Relaxed structures from a DFT study of the reaction Si-O + NH3 → Si-NH2 + H-O of one molecule with one Si-O bond in phosphosilicate glass with one P to eight Si (modelled as Si32P4O74)

They can include metastable forms, forms that only their symmetry keeps from distorting, and reference structures, such as a clean host or a free molecule. Many lattices were held, and may come from another functional. Learned potentials proposed many of the starting structures, and made any amorphous part.

A cell of the film with the gas or its products, at a minimum along the reaction's path (3 H, 1 N, 74 O, 4 P and 32 Si atoms), relaxed in r2SCAN+rVV10:
114
Lattice="11.4814 -0.0971 -0.2241 -0.0976 11.6864 0.1578 -0.2229 0.1594 11.5289" pbc="T T T"
Si 5.221 1.04 -0.059
O 10.444 3.462 -0.099
O 9.046 8.376 0.042
Si 3.524 8.124 0.124
O 7.859 3.547 0.311
Si 11.299 2.222 0.439
Si 9.243 4.371 0.503
O 10.266 0.963 0.628
O 2.261 0.081 1.001
P 5.902 6.945 0.982
O 4.323 6.965 0.964
O 8.384 10.864 0.959
O 3.167 9.319 1.125
O 1.564 4.883 1.251
O 0.381 8.233 1.323
O 6.471 8.255 1.331
O 5.533 1.028 1.528
O 10.693 10.422 1.585
P 9.596 11.521 1.729
O 6.309 5.798 1.906
O 9.55 4.746 2.027
O 0.484 2.714 2.108
Si 2.687 10.531 2.059
P 1.527 3.895 2.315
Si 0.095 9.326 2.468
O 2.856 3.106 2.558
O 9.362 0.278 2.914
Si 5.133 0.428 2.977
O 1.471 9.996 2.979
O 3.884 10.991 3.011
O 5.302 4.029 3.085
H 7.349 7.655 3.269
O 10.794 8.549 3.443
Si 4.095 3.154 3.643
Si 9.265 4.848 3.611
Si 6.26 5.31 3.58
O 1.101 4.478 3.711
O 6.275 11.358 3.836
O 4.569 1.632 3.9
O 7.709 4.635 3.895
N 6.741 7.188 3.948
H 5.89 7.758 3.988
O 9.666 6.325 4.149
O 10.189 3.745 4.346
Si 10.67 7.483 4.637
Si 0.282 3.728 4.912
H 7.131 7.233 4.894
O 0.798 2.194 4.985
O 3.489 3.846 4.975
O 5.506 5.489 5.079
O 3.12 6.546 5.242
O 8.017 9.867 5.209
Si 7.048 11.169 5.22
O 0.58 6.946 5.328
O 7.84 0.859 5.487
Si 4.023 5.241 5.632
O 10.072 8.31 5.882
O 2.004 8.966 5.939
O 10.373 0.908 6.012
Si 1.969 7.345 6.06
Si 0.481 1.255 6.276
O 1.162 11.541 6.283
O 0.541 4.404 6.366
Si 8.702 8.971 6.381
Si 8.926 1.376 6.54
O 6.005 10.891 6.454
O 7.704 7.734 6.747
O 3.608 10.9 6.733
O 8.745 2.958 6.758
Si 2.079 10.321 6.797
O 4.831 8.679 7.001
O 3.898 5.011 7.224
P 4.891 10.126 7.195
O 0.863 2.146 7.606
O 2.064 6.864 7.619
O 8.539 5.379 7.678
O 9.027 9.861 7.666
Si 0.567 3.738 7.865
O 8.765 0.688 8.012
Si 7.715 6.726 8.019
Si 9.003 3.88 8.064
Si 2.849 5.609 8.314
O 1.711 9.961 8.33
O 10.605 3.842 8.37
O 6.215 6.382 8.479
Si 9.47 11.058 8.646
O 11.068 11.306 8.592
O 1.741 4.477 8.705
O 5.087 10.599 8.669
O 8.479 7.522 9.195
O 8.114 3.314 9.3
Si 0.921 10.774 9.479
O 3.807 6.008 9.573
Si 5.407 5.828 9.758
O 2.004 0.237 9.87
O 5.757 4.279 10.003
Si 5.204 10.14 10.226
O 9.14 10.703 10.161
O 10.845 7.34 10.307
Si 6.95 3.281 10.432
O 4.247 8.866 10.471
O 6.743 9.825 10.511
O 6.227 1.85 10.648
Si 9.252 7.313 10.586
O 0.511 9.804 10.69
O 1.955 7.65 11.046
O 6.012 6.644 11.051
Si 2.119 1.155 11.193
O 3.556 1.917 11.179
O 0.814 2.122 11.196
O 8.87 5.88 11.179
Si 8.169 9.976 11.216
O 4.718 11.354 11.151
Si 0.497 8.294 11.276

A cell of the film with the gas or its products, at a minimum along the reaction's path (3 H, 1 N, 74 O, 4 P and 32 Si atoms), relaxed in r2SCAN+rVV10:
114
Lattice="11.4814 -0.0971 -0.2241 -0.0976 11.6864 0.1578 -0.2229 0.1594 11.5289" pbc="T T T"
O 9.09 8.454 -0.018
O 10.472 3.561 0.062
O 7.887 3.446 0.257
Si 11.358 2.323 0.551
Si 9.171 4.368 0.604
O 10.371 1.037 0.788
P 5.947 6.937 0.8
O 4.389 7.165 0.866
O 3.279 9.537 1.003
O 8.515 10.905 1.04
O 2.246 0.205 1.065
O 5.558 0.805 1.206
O 6.196 5.483 1.249
O 1.525 5.121 1.396
O 6.733 7.987 1.445
O 0.407 8.21 1.387
O 10.825 10.458 1.641
P 9.719 11.537 1.829
H 5.721 5.059 2.022
Si 2.746 10.635 2.056
O 0.666 2.824 2.165
O 9.307 4.62 2.172
P 1.617 4.072 2.396
O 3.047 3.423 2.527
Si 0.192 9.331 2.517
Si 5.259 0.481 2.761
O 9.49 0.235 3.034
O 1.603 9.969 2.975
O 3.916 11.142 3.029
H 6.726 7.484 3.221
O 5.403 4.44 3.345
O 10.917 8.598 3.527
O 4.873 1.849 3.552
Si 4.246 3.322 3.639
O 6.416 11.441 3.619
Si 9.304 4.826 3.765
O 1.241 4.515 3.852
N 6.376 6.998 4.044
O 9.826 6.303 4.134
O 7.807 4.626 4.317
O 10.311 3.728 4.4
Si 6.377 5.373 4.376
Si 10.751 7.494 4.681
H 5.917 7.607 4.719
Si 0.392 3.736 5.015
O 0.92 2.206 5.104
O 3.627 3.734 5.072
Si 7.084 11.216 5.062
O 8.01 9.895 5.181
O 7.898 0.887 5.361
O 0.675 6.98 5.394
O 3.221 6.407 5.477
O 5.632 5.199 5.807
Si 4.025 5.06 5.949
O 10.066 8.294 5.895
O 10.433 0.922 6.027
O 2.118 8.945 6.086
Si 2.051 7.315 6.176
O 5.87 11.039 6.169
Si 8.685 8.98 6.342
Si 0.543 1.258 6.379
O 1.268 11.556 6.434
Si 8.948 1.39 6.454
O 0.612 4.415 6.477
O 4.936 8.686 6.515
O 8.749 2.97 6.67
O 7.677 7.796 6.764
P 5.025 10.055 7.012
Si 2.112 10.284 6.982
O 3.657 10.813 7.121
O 3.65 4.734 7.469
O 8.497 5.401 7.538
O 9.014 9.868 7.64
O 0.85 2.161 7.725
O 2.044 6.847 7.742
O 8.686 0.711 7.91
Si 0.517 3.747 7.978
Si 8.945 3.913 7.966
Si 7.682 6.732 7.962
O 6.146 6.391 8.339
O 10.516 3.855 8.37
Si 2.715 5.572 8.502
O 1.563 9.905 8.451
O 5.644 10.186 8.452
Si 9.363 11.094 8.611
O 10.962 11.349 8.647
O 1.556 4.528 8.953
O 8.044 3.398 9.203
O 8.448 7.397 9.224
O 3.77 6.06 9.638
Si 0.771 10.769 9.562
Si 5.388 5.944 9.681
O 1.861 0.222 9.952
Si 5.271 10.139 10.04
O 5.782 4.446 10.077
O 8.92 10.822 10.113
O 4.184 8.973 10.293
O 6.155 1.952 10.443
Si 6.931 3.357 10.368
O 10.824 7.257 10.392
O 4.618 11.512 10.541
Si 9.217 7.292 10.63
O 6.004 6.984 10.793
O 0.305 9.806 10.759
O 6.622 9.903 10.855
O 1.947 7.785 11.041
O 3.495 1.96 11.095
Si 2.057 1.209 11.207
Si 4.942 1.206 11.181
O 0.799 2.23 11.224
Si 0.442 8.29 11.325
Si 8.155 10.046 11.285
O 8.791 5.93 11.363
Si 3.318 8.445 11.557

A cell of the film after the reaction (3 H, 1 N, 74 O, 4 P and 32 Si atoms), relaxed in r2SCAN+rVV10:
114
Lattice="11.4814 -0.0971 -0.2241 -0.0976 11.6864 0.1578 -0.2229 0.1594 11.5289" pbc="T T T"
O 10.485 3.569 -0.087
O 7.819 3.64 0.089
O 9.215 5.852 0.06
O 9.113 8.471 0.112
Si 3.633 8.322 0.234
O 10.521 1.048 0.552
Si -0.032 2.479 0.6
Si 9.194 4.339 0.561
O 4.629 4.899 0.78
O 8.573 11.052 0.769
H 3.632 4.981 0.946
P 5.543 6.14 0.931
O 2.271 0.284 0.973
O 3.352 9.614 1.145
O 4.57 7.352 1.158
O 5.65 0.912 1.3
O 2.081 4.941 1.358
P 9.815 -0.004 1.487
O 0.425 8.329 1.499
O 10.758 10.534 1.659
O 6.652 6.074 1.897
O 0.725 2.861 2.015
O 9.325 4.255 2.142
Si 2.755 10.791 2.074
P 1.816 3.925 2.389
Si 0.189 9.495 2.583
O 3.098 3.103 2.715
Si 5.328 0.547 2.846
O 9.373 0.519 2.766
O 1.577 10.197 2.993
O 3.872 11.362 3.064
O 5.406 4.473 3.329
H 6.372 7.897 3.288
Si 9.342 4.899 3.613
O 10.079 6.348 3.573
O 5.116 1.877 3.742
Si 4.387 3.316 3.748
O 1.274 4.516 3.725
O 10.961 8.819 3.651
O 6.379 11.302 3.657
Si 6.348 5.622 4.097
N 6.15 7.296 4.064
O 7.867 5.016 4.21
O 10.324 3.914 4.465
Si 10.778 7.461 4.499
Si 0.419 3.814 4.946
H 5.794 7.764 4.892
O 0.88 2.256 5.006
O 3.701 3.792 5.134
Si 7.084 11.128 5.091
O 8.05 9.834 5.152
O 7.901 0.821 5.316
O 0.696 7.012 5.297
O 3.232 6.475 5.412
O 5.712 5.399 5.646
O 9.839 7.88 5.726
Si 4.14 5.188 5.889
O 10.448 0.921 5.965
O 2.105 8.997 6.043
Si 2.057 7.359 6.111
Si 0.552 1.305 6.289
Si 8.745 8.899 6.286
O 5.941 10.92 6.264
Si 8.952 1.359 6.397
O 0.756 4.474 6.389
O 1.303 11.615 6.38
O 8.729 2.939 6.613
O 4.861 8.637 6.694
Si 2.119 10.33 6.947
O 7.648 7.968 7.004
P 5.015 10.022 7.122
O 3.672 10.838 7.138
O 3.79 4.901 7.433
O 9.474 9.852 7.369
O 0.842 2.206 7.636
O 8.395 5.42 7.556
O 2.032 6.892 7.683
O 8.711 0.602 7.822
Si 0.554 3.802 7.872
Si 8.943 3.932 7.873
Si 7.678 6.78 8.081
O 10.535 3.958 8.201
Si 2.738 5.626 8.427
O 1.529 9.955 8.405
O 6.138 6.538 8.491
Si 9.462 11.013 8.482
O 5.606 10.205 8.572
O 10.987 11.43 8.819
O 1.605 4.542 8.859
O 8.137 3.312 9.131
O 8.521 7.319 9.361
O 3.721 6.057 9.648
Si 0.856 10.828 9.582
O 5.74 4.269 9.731
Si 5.326 5.821 9.668
O 8.785 10.49 9.822
O 1.995 0.288 9.866
Si 6.95 3.32 10.218
Si 5.281 10.09 10.165
O 4.193 8.928 10.419
O 6.284 1.874 10.46
O 10.917 7.385 10.478
O 4.699 11.466 10.735
Si 9.315 7.323 10.755
O 0.518 9.876 10.837
O 5.906 6.539 11.032
O 6.604 9.731 11.002
Si 2.171 1.287 11.119
O 3.628 1.999 11.079
O 0.934 2.342 11.081
Si 8.171 10.005 11.203
Si 5.053 1.218 11.258
O 2.036 7.769 11.311
Si 0.545 8.374 11.451

A cell of the film with the gas or its products, at a minimum along the reaction's path (3 H, 1 N, 74 O, 4 P and 32 Si atoms), relaxed in r2SCAN+rVV10:
114
Lattice="11.4814 -0.0971 -0.2241 -0.0976 11.6864 0.1578 -0.2229 0.1594 11.5289" pbc="T T T"
Si 5.322 0.986 -0.08
N 4.367 4.697 -0.012
O 8.973 8.323 0.083
Si 11.396 2.164 0.236
O 7.86 3.512 0.246
O 10.489 0.796 0.293
H 3.518 5.182 0.304
Si 9.279 4.25 0.467
Si 3.537 8.259 0.452
O 8.343 10.956 0.677
H 4.88 4.425 0.833
O 2.227 0.186 0.903
O 1.708 4.747 1.155
P 5.999 7.24 1.184
O 6.505 8.612 1.243
P 9.511 0.082 1.332
O 4.422 7.188 1.337
O 0.222 8.614 1.437
O 3.176 9.498 1.387
O 5.583 1.009 1.52
O 0.569 2.592 1.944
O 9.578 4.391 2.022
O 10.319 10.651 2.054
P 1.579 3.766 2.225
Si 2.588 10.777 2.155
O 8.937 1.008 2.294
O 6.548 6.371 2.358
O 2.921 2.999 2.542
Si -0.066 9.624 2.651
O 5.327 4.141 2.821
Si 5.183 0.502 3.011
O 1.306 10.379 3.043
O 3.715 11.345 3.13
Si 9.304 4.802 3.54
Si 6.303 5.25 3.517
Si 4.192 3.228 3.555
O 1.098 4.387 3.573
O 9.763 6.332 3.733
O 10.812 8.74 3.661
O 4.854 1.815 3.915
O 7.738 4.655 3.913
O 6.187 11.271 3.898
O 10.21 3.821 4.444
Si 10.594 7.433 4.56
O 3.65 4.043 4.824
O 5.555 5.802 4.842
O 0.778 2.189 4.938
Si 0.319 3.738 4.86
O 3.08 6.68 5.078
O 0.52 6.919 5.248
O 7.94 9.725 5.205
Si 6.976 11.022 5.275
O 7.802 0.711 5.518
Si 4.087 5.479 5.48
O 1.868 9.017 5.812
Si 1.902 7.397 5.941
O 9.774 7.885 5.854
O 10.341 0.904 5.961
Si 0.441 1.284 6.253
O 0.715 4.445 6.253
O 1.143 11.587 6.274
Si 8.575 8.801 6.394
Si 8.889 1.294 6.545
O 5.99 10.717 6.55
O 3.584 10.868 6.632
O 8.684 2.878 6.749
Si 2.039 10.331 6.716
O 7.477 7.793 7.013
O 4.613 8.573 6.968
O 3.992 5.212 7.063
P 4.774 10.005 7.189
O 2.032 6.913 7.489
O 9.223 9.787 7.489
O 0.797 2.209 7.564
O 8.257 5.313 7.7
Si 0.597 3.829 7.767
O 8.79 0.565 8.002
Si 8.961 3.889 7.992
O 10.592 4.018 8.165
Si 2.904 5.716 8.178
Si 7.586 6.716 8.226
O 1.723 9.928 8.25
O 1.823 4.528 8.573
Si 9.542 10.933 8.563
O 11.124 11.293 8.596
O 4.86 10.448 8.684
O 6.178 6.539 8.944
O 8.684 7.383 9.222
O 8.254 3.204 9.293
Si 0.996 10.75 9.428
O 3.771 6.123 9.464
O 2.109 0.221 9.768
O 5.892 4.258 9.85
O 9.208 10.436 10.036
Si 5.257 5.758 10.118
Si 5.17 10.05 10.228
Si 7.017 3.235 10.339
O 6.742 9.745 10.303
O 10.926 7.362 10.545
O 6.297 1.802 10.598
Si 9.318 7.269 10.683
O 4.182 8.856 10.685
O 0.672 9.803 10.678
O 0.945 2.213 10.986
Si 2.198 1.177 11.061
O 3.664 1.894 11.11
H 3.803 3.985 11.101
Si 8.13 9.89 11.102
O 4.804 11.307 11.155
O 10.259 3.555 11.32
O 8.953 5.851 11.319
O 6.031 6.614 11.4
O 1.957 7.686 11.527
Si 0.512 8.412 11.48

A cell of the film with the gas or its products, at a minimum along the reaction's path (3 H, 1 N, 74 O, 4 P and 32 Si atoms), relaxed in r2SCAN+rVV10:
114
Lattice="11.4814 -0.0971 -0.2241 -0.0976 11.6864 0.1578 -0.2229 0.1594 11.5289" pbc="T T T"
O 10.468 3.48 -0.157
Si 5.26 0.992 -0.045
O 9.052 8.34 0.062
Si 11.303 2.208 0.333
O 7.852 3.507 0.301
H 3.5 5.199 0.282
Si 3.558 8.23 0.361
O 10.267 0.954 0.47
Si 9.238 4.329 0.473
H 4.844 4.415 0.814
O 8.329 10.895 0.854
O 2.178 0.174 1.041
O 1.664 4.797 1.196
P 6.009 7.211 1.176
O 4.43 7.201 1.309
O 6.569 8.558 1.28
O 3.138 9.479 1.252
O 0.363 8.322 1.457
O 5.529 1.013 1.554
O 10.6 10.482 1.615
P 9.511 11.593 1.624
O 0.487 2.666 2.023
O 9.536 4.627 2.011
Si 2.593 10.674 2.172
P 1.532 3.819 2.268
O 6.516 6.281 2.321
O 2.856 3.013 2.548
Si 0.004 9.432 2.561
O 9.228 0.477 2.747
O 5.291 4.059 2.83
Si 5.144 0.462 3.034
O 1.361 10.15 3.069
O 3.759 11.181 3.136
Si 6.266 5.183 3.499
O 10.675 8.685 3.536
Si 4.125 3.191 3.568
O 1.089 4.437 3.63
Si 9.255 4.82 3.578
O 4.715 1.749 3.936
O 7.692 4.57 3.899
O 6.221 11.323 3.906
O 9.639 6.322 4
O 10.179 3.752 4.355
Si 10.566 7.487 4.608
O 3.609 4.037 4.829
O 5.53 5.776 4.811
Si 0.278 3.739 4.874
O 0.795 2.21 4.976
O 3.077 6.698 5.071
O 0.526 6.988 5.205
O 7.974 9.781 5.229
Si 7.008 11.075 5.282
Si 4.065 5.477 5.464
O 7.801 0.77 5.562
O 1.889 9.049 5.849
Si 1.904 7.429 5.932
O 9.91 8.101 5.931
O 10.351 0.92 5.993
Si 0.449 1.3 6.286
O 0.584 4.468 6.282
O 1.153 11.604 6.323
Si 8.586 8.864 6.432
O 5.991 10.753 6.529
Si 8.906 1.338 6.574
O 3.589 10.901 6.69
O 8.724 2.926 6.775
Si 2.049 10.35 6.772
O 7.526 7.75 6.931
O 3.983 5.219 7.048
O 4.638 8.611 7.014
P 4.802 10.047 7.21
O 2.021 6.921 7.474
O 0.799 2.228 7.597
O 9.056 9.836 7.622
Si 0.571 3.844 7.799
O 8.288 5.322 7.758
O 8.807 0.647 8.046
Si 8.97 3.893 8.058
Si 2.901 5.73 8.163
Si 7.6 6.738 8.204
O 10.596 4.013 8.267
O 1.731 9.934 8.304
O 1.82 4.547 8.564
Si 9.495 10.99 8.641
O 11.097 11.248 8.617
O 4.94 10.51 8.697
O 6.186 6.562 8.912
O 8.676 7.471 9.183
O 8.242 3.19 9.338
O 3.781 6.136 9.439
Si 0.946 10.697 9.487
O 2.026 0.16 9.901
O 5.911 4.284 9.857
Si 5.268 5.779 10.088
Si 5.207 10.079 10.238
O 9.183 10.598 10.15
Si 7.003 3.242 10.383
O 6.771 9.771 10.371
O 10.929 7.236 10.51
O 6.23 1.839 10.649
Si 9.314 7.274 10.633
O 4.244 8.846 10.635
O 0.584 9.703 10.695
O 0.845 2.154 11.1
H 3.771 4.005 11.067
Si 2.114 1.138 11.175
O 3.58 1.865 11.171
O 8.84 5.859 11.206
Si 8.15 9.916 11.183
O 4.792 11.31 11.178
O 6.03 6.622 11.371
O 2.024 7.615 11.369
Si 0.544 8.265 11.437
N 4.122 4.867 11.496

A cell of the film with the gas or its products, at a minimum along the reaction's path (3 H, 1 N, 74 O, 4 P and 32 Si atoms), relaxed in r2SCAN+rVV10:
114
Lattice="11.4814 -0.0971 -0.2241 -0.0976 11.6864 0.1578 -0.2229 0.1594 11.5289" pbc="T T T"
O 10.275 3.193 -0.084
N 5.125 5.269 -0.028
O 8.926 8.18 -0.01
O 9.515 5.681 0.078
Si 11.423 2.146 0.281
H 4.194 5.394 0.347
O 10.729 0.659 0.423
O 8.622 10.872 0.381
Si 9.108 4.179 0.455
O 2.219 7.644 0.464
H 5.838 5.156 0.672
O 2.141 0.212 0.791
Si 3.629 8.37 0.784
H 7.765 7.311 0.864
O 1.524 4.929 1.102
P 9.502 0.075 1.241
O 5.49 0.647 1.346
O 7.05 6.811 1.327
O 0.026 8.86 1.389
O 3.295 9.711 1.605
O 4.625 7.469 1.73
O 8.692 1.087 1.895
O 0.702 2.653 1.915
O 8.959 4.126 2.042
O 6.487 9.179 2.045
P 1.627 3.921 2.143
P 6.12 7.77 2.156
Si 2.492 10.978 2.192
O 3.084 3.334 2.311
O 10.074 10.721 2.339
Si 11.298 9.654 2.484
Si 5.096 0.56 2.91
O 3.554 0.073 3.048
O 5.425 4.624 3.012
O 1.179 10.546 3.026
O 9.993 6.231 3.31
Si 4.335 3.46 3.377
O 5.123 2.07 3.5
Si 9.226 4.804 3.46
O 1.171 4.403 3.564
O 6.202 7.115 3.572
O 10.849 8.73 3.695
O 5.895 11.229 3.937
Si 6.287 5.55 4.061
O 7.804 5.04 4.202
O 10.206 3.803 4.278
Si 10.554 7.312 4.379
O 0.764 2.147 4.84
Si 0.307 3.702 4.765
O 3.634 3.896 4.756
O 7.695 9.512 5.117
O 3.009 6.481 5.176
Si 6.836 10.887 5.188
O 7.822 0.516 5.263
O 0.424 6.868 5.275
O 5.522 5.521 5.482
O 9.413 7.52 5.49
Si 3.931 5.223 5.645
O 10.339 0.771 5.766
O 1.866 8.908 5.818
Si 1.83 7.286 5.961
Si 0.427 1.202 6.122
O 0.611 4.354 6.215
Si 8.483 8.604 6.222
O 1.179 11.524 6.208
Si 8.864 1.112 6.322
O 8.581 2.69 6.527
O 4.715 8.449 6.539
O 5.994 10.698 6.596
Si 2.039 10.249 6.689
O 3.6 10.73 6.663
O 3.564 4.793 7.135
O 9.444 9.597 7.083
P 4.808 9.805 7.064
O 7.503 7.749 7.191
O 0.662 2.1 7.477
O 1.892 6.812 7.521
O 8.033 5.129 7.59
O 8.759 0.31 7.742
Si 0.388 3.701 7.702
Si 8.762 3.693 7.795
O 10.365 3.869 8.027
Si 2.595 5.513 8.215
O 1.714 9.884 8.227
Si 7.603 6.549 8.28
Si 9.541 10.687 8.271
O 4.893 9.882 8.61
O 11.063 11.126 8.574
O 1.451 4.444 8.666
O 8.078 2.932 9.049
O 6.237 6.477 9.157
O 5.662 4.008 9.342
O 8.844 6.949 9.254
O 3.604 5.899 9.392
Si 0.999 10.725 9.397
O 9.01 10.008 9.613
O 1.998 0.31 9.651
Si 5.111 5.477 9.847
Si 6.841 3.169 10.062
Si 5.092 9.903 10.21
O 6.625 9.593 10.549
O 6.262 1.774 10.614
O 11.068 7.437 10.567
Si 9.494 7.129 10.703
O 0.858 9.8 10.695
O 4.667 11.342 10.742
O 0.889 2.29 10.926
O 4.142 8.809 10.904
Si 8.158 9.763 10.933
Si 2.133 1.237 10.967
O 3.61 1.902 11.046
Si 4.998 1.07 11.308
O 7.464 3.999 11.31
Si 0.586 8.499 11.602

A cell of the film with the gas or its products, at a minimum along the reaction's path (3 H, 1 N, 74 O, 4 P and 32 Si atoms), relaxed in r2SCAN+rVV10:
114
Lattice="12.1253 0.0608 -0.2685 0.059 11.2453 0.1404 -0.2671 0.1407 11.6367" pbc="T T T"
O 11.353 3.537 0.066
Si 11.059 7.237 0.106
Si 6.426 7.917 0.32
Si 9.077 9.613 0.297
O 3.154 10.471 0.268
O 5.038 8.743 0.392
O 5.584 0.06 0.55
O 7.163 2.123 0.514
O 7.654 8.925 0.617
Si 3.497 3.11 0.83
Si 4.564 10.159 0.999
O 0.947 0.051 1.337
O 6.329 6.71 1.376
O 2.628 2.026 1.647
O 11.059 6.951 1.7
O 9.655 10.237 1.654
O 4.291 3.999 1.913
Si 7.619 2.299 2.072
H 2.398 7.853 2.071
O 8.529 3.629 2.311
H 2.035 9.465 2.332
Si 1.535 1.126 2.409
O 1.65 6.032 2.433
O 8.509 1.087 2.626
O 4.475 10.072 2.592
N 2.384 8.608 2.762
O 6.256 2.536 2.945
O 0.293 1.946 3.018
Si 5.996 6.701 2.967
Si 9.137 10.84 3.067
Si 5.248 3.783 3.187
P 10.608 6.905 3.179
O 9.545 5.792 3.277
O 4.576 7.402 3.333
O 6.05 5.16 3.436
H 1.673 8.334 3.439
O 2.284 0.376 3.611
Si 9.248 4.218 3.624
O 7.197 7.487 3.694
O 7.875 10.052 3.653
P 1.193 5.672 3.759
O 10.225 8.173 3.762
Si 4.184 8.968 3.78
O 10.675 3.546 3.924
O 11.887 6.282 3.905
O 1.135 4.166 4.031
O 10.393 10.875 4.08
Si 0.051 2.953 4.237
O 4.359 3.515 4.516
Si 7.123 8.907 4.488
O 5.574 9.262 4.706
O 8.344 4.053 4.946
O 2.079 6.285 4.928
O 3.13 9.443 4.976
Si 2.262 10.789 5.135
O 0.698 10.466 5.415
Si 11.227 10.622 5.432
O 0.427 2.318 5.66
O 7.929 8.694 5.869
Si 4.578 3.897 6.07
O 2.845 0.45 6.16
O 10.811 0.671 6.21
O 6.099 4.322 6.356
Si 7.701 4.536 6.355
P 2.202 5.756 6.446
O 10.859 9.342 6.35
O 3.663 5.207 6.473
O 8.103 6.082 6.547
Si 11.723 1.9 6.695
O 1.128 4.851 6.818
O 4.079 2.667 6.954
Si 8.015 7.614 7.049
Si 3.805 1.106 7.257
O 10.774 3.069 7.265
O 2.283 7.075 7.274
O 5.215 0.351 7.409
O 8.255 3.633 7.587
O 6.686 7.766 7.921
Si 10.483 9.066 7.893
O 9.297 7.977 7.959
O 0.57 1.317 8.131
Si 9.581 3.125 8.348
O 7.686 11.23 8.398
O 3.082 1.008 8.706
O 11.709 8.429 8.725
O 10.145 10.446 8.66
Si 2.8 7.215 8.846
O 4.316 7.642 8.768
Si 6.146 11.266 8.866
O 9.406 1.708 9.101
Si 5.767 8.196 9.138
Si 1.723 1.738 9.169
O 1.906 3.329 9.163
Si 9.023 11.398 9.29
O 5.732 9.797 9.413
O 9.972 4.245 9.462
O 2.582 5.795 9.553
O 2.031 8.342 9.683
O 5.93 1.183 9.86
Si 1.726 4.577 10.15
O 0.145 5.008 10.191
Si 0.553 8.631 10.242
O 6.309 7.457 10.47
P 10.927 4.643 10.625
O 1.367 1.297 10.673
O 0.504 10.131 10.819
O 8.705 10.911 10.806
O 10.28 6.017 11.026
Si 5.618 1.57 11.403
O 9.806 8.588 11.383
O 4.305 2.527 11.481
O 0.156 7.657 11.489
O 2.27 4.216 11.614
Si 1.398 11.173 11.657

A cell of the film with the gas or its products, at a minimum along the reaction's path (3 H, 1 N, 74 O, 4 P and 32 Si atoms), relaxed in r2SCAN+rVV10:
114
Lattice="12.1253 0.0608 -0.2685 0.059 11.2453 0.1404 -0.2671 0.1407 11.6367" pbc="T T T"
O 11.294 3.627 0.054
Si 11.054 7.197 0.062
Si 6.439 7.985 0.323
Si 9.095 9.643 0.313
O 3.071 10.456 0.321
O 5.041 8.79 0.35
O 5.474 0.097 0.634
O 7.164 2.072 0.553
O 7.657 8.994 0.664
Si 3.518 3.136 0.805
Si 4.482 10.146 1.017
O 0.84 0.273 1.227
O 6.313 6.776 1.377
O 10.993 6.688 1.607
O 9.676 10.356 1.623
O 2.711 2.039 1.658
O 4.33 4.063 1.849
Si 7.617 2.314 2.103
H 1.234 8.293 2.21
O 8.521 3.654 2.318
H 0.123 9.528 2.294
Si 1.538 1.185 2.366
O 1.726 6.272 2.506
O 4.38 9.954 2.605
O 8.521 1.132 2.708
N 0.902 9.078 2.77
O 0.351 2.069 2.994
O 6.243 2.569 2.957
Si 6.007 6.732 2.965
P 10.568 6.89 3.087
Si 9.198 10.892 3.071
Si 5.239 3.829 3.152
O 6.061 5.194 3.423
O 9.507 5.808 3.374
O 4.606 7.454 3.404
O 10.146 8.22 3.476
O 2.263 0.393 3.554
Si 9.236 4.219 3.648
H 0.512 8.678 3.619
O 7.208 7.521 3.689
O 7.964 10.074 3.683
P 1.199 5.836 3.78
O 10.679 3.576 3.927
O 11.858 6.404 3.889
Si 4.413 9.003 3.907
O 1.117 4.313 3.996
O 10.478 10.882 4.051
Si 0.084 3.058 4.212
O 4.301 3.595 4.449
Si 7.267 8.91 4.515
O 3.093 9.307 4.781
O 5.725 9.353 4.808
O 8.314 4.014 4.955
O 2.029 6.385 5.012
Si 2.267 10.695 4.993
O 0.743 10.423 5.442
Si 11.279 10.619 5.426
O 0.46 2.394 5.626
O 8.066 8.618 5.872
O 2.976 0.261 6.031
Si 4.509 3.89 6.022
O 10.871 0.675 6.185
O 6.041 4.272 6.337
O 10.87 9.324 6.311
Si 7.646 4.474 6.36
O 3.608 5.19 6.483
P 2.165 5.796 6.494
Si 11.735 1.953 6.638
O 8.048 6.017 6.592
O 3.984 2.61 6.812
O 1.072 4.916 6.875
Si 3.815 1.039 7.142
Si 8.07 7.554 7.076
O 10.716 3.08 7.169
O 2.305 7.102 7.335
O 5.274 0.406 7.38
O 8.19 3.552 7.582
O 6.748 7.828 7.928
O 9.393 7.871 7.944
Si 10.531 9.016 7.861
O 0.573 1.42 8.096
Si 9.56 3.084 8.293
O 7.688 11.221 8.394
O 3.071 0.941 8.579
O 10.133 10.383 8.617
O 11.788 8.44 8.689
O 4.367 7.6 8.796
Si 2.833 7.23 8.9
Si 6.148 11.282 8.86
O 9.457 1.661 9.046
Si 1.781 1.751 9.098
O 2.054 3.333 9.135
Si 5.799 8.217 9.139
Si 9.043 11.362 9.256
O 9.953 4.202 9.401
O 5.694 9.816 9.378
O 2.586 5.815 9.601
O 2.084 8.375 9.738
O 5.933 1.143 9.904
Si 1.746 4.556 10.126
O 0.148 4.919 10.095
Si 0.58 8.646 10.251
P 10.909 4.651 10.541
O 6.382 7.523 10.48
O 1.432 1.29 10.59
O 10.287 6.067 10.825
O 0.462 10.144 10.826
O 8.734 10.888 10.775
Si 5.6 1.556 11.436
O 4.331 2.572 11.446
O 0.152 7.651 11.473
O 9.812 8.584 11.462
O 2.232 4.2 11.612
Si 1.354 11.215 11.638
